Relaxed crystal structures

ZrPt3 (R-3m), relaxed in r2SCAN:
{"group": "R-3m", "cell": {"a": 5.687, "c": 27.898}, "sites": [["Zr", "6c", 0, 0, 0.1273], ["Zr", "6c", 0, 0, 0.2905], ["Pt", "18h", 0.4966, 0.5034, 0.1244], ["Pt", "18h", 0.5011, 0.4989, 0.2919]]}

HfZrPt6 (R-3m), relaxed in r2SCAN:
{"group": "R-3m", "cell": {"a": 5.678, "c": 27.82}, "sites": [["Hf", "6c", 0, 0, 0.1272], ["Zr", "6c", 0, 0, 0.2907], ["Pt", "18h", 0.4969, 0.5031, 0.1246], ["Pt", "18h", 0.5014, 0.4986, 0.2916]]}

ScHfPt6 (R-3m), relaxed in r2SCAN:
{"group": "R-3m", "cell": {"a": 5.651, "c": 27.682}, "sites": [["Hf", "6c", 0, 0, 0.1264], ["Sc", "6c", 0, 0, 0.2907], ["Pt", "18h", 0.4968, 0.5032, 0.1246], ["Pt", "18h", 0.5012, 0.4988, 0.2919]]}

ScHfPt6 (R-3m), relaxed in MS2:
{"group": "R-3m", "cell": {"a": 5.605, "c": 27.493}, "sites": [["Hf", "6c", 0, 0, 0.1261], ["Sc", "6c", 0, 0, 0.291], ["Pt", "18h", 0.4964, 0.5036, 0.1248], ["Pt", "18h", 0.5013, 0.4987, 0.2918]]}

ZrPt3 (R-3m), relaxed in MS2:
{"group": "R-3m", "cell": {"a": 5.652, "c": 27.681}, "sites": [["Zr", "6c", 0, 0, 0.127], ["Zr", "6c", 0, 0, 0.2905], ["Pt", "18h", 0.4961, 0.5039, 0.1245], ["Pt", "18h", 0.5011, 0.4989, 0.2919]]}

ScPt (R-3m), relaxed in r2SCAN:
{"group": "R-3m", "cell": {"a": 8.867, "c": 13.636}, "sites": [["Sc", "6c", 0, 0, 0.1071], ["Pt", "18h", 0.1724, 0.8276, 0.5239], ["Sc", "18h", 0.1336, 0.8664, 0.7221], ["Pt", "6c", 0, 0, 0.4004]]}

HfZrPd6 (R-3m), relaxed in r2SCAN:
{"group": "R-3m", "cell": {"a": 5.63, "c": 27.779}, "sites": [["Hf", "6c", 0, 0, 0.1273], ["Zr", "6c", 0, 0, 0.2911], ["Pd", "18h", 0.4973, 0.5027, 0.1246], ["Pd", "18h", 0.5013, 0.4987, 0.2916]]}

ScHfPt6 (P4/mmm), relaxed in r2SCAN:
{"group": "P4/mmm", "cell": {"a": 3.994, "c": 7.975}, "sites": [["Sc", "1a", 0, 0, 0], ["Hf", "1b", 0, 0, 0.5], ["Pt", "1c", 0.5, 0.5, 0], ["Pt", "1d", 0.5, 0.5, 0.5], ["Pt", "4i", 0, 0.5, 0.2508]]}

ScZrPt6 (R-3m), relaxed in r2SCAN:
{"group": "R-3m", "cell": {"a": 5.657, "c": 27.705}, "sites": [["Zr", "6c", 0, 0, 0.1244], ["Sc", "6c", 0, 0, 0.3746], ["Pt", "18h", 0.5001, 0.4999, 0.125], ["Pt", "18h", 0.5, 0.5, 0.3749]]}
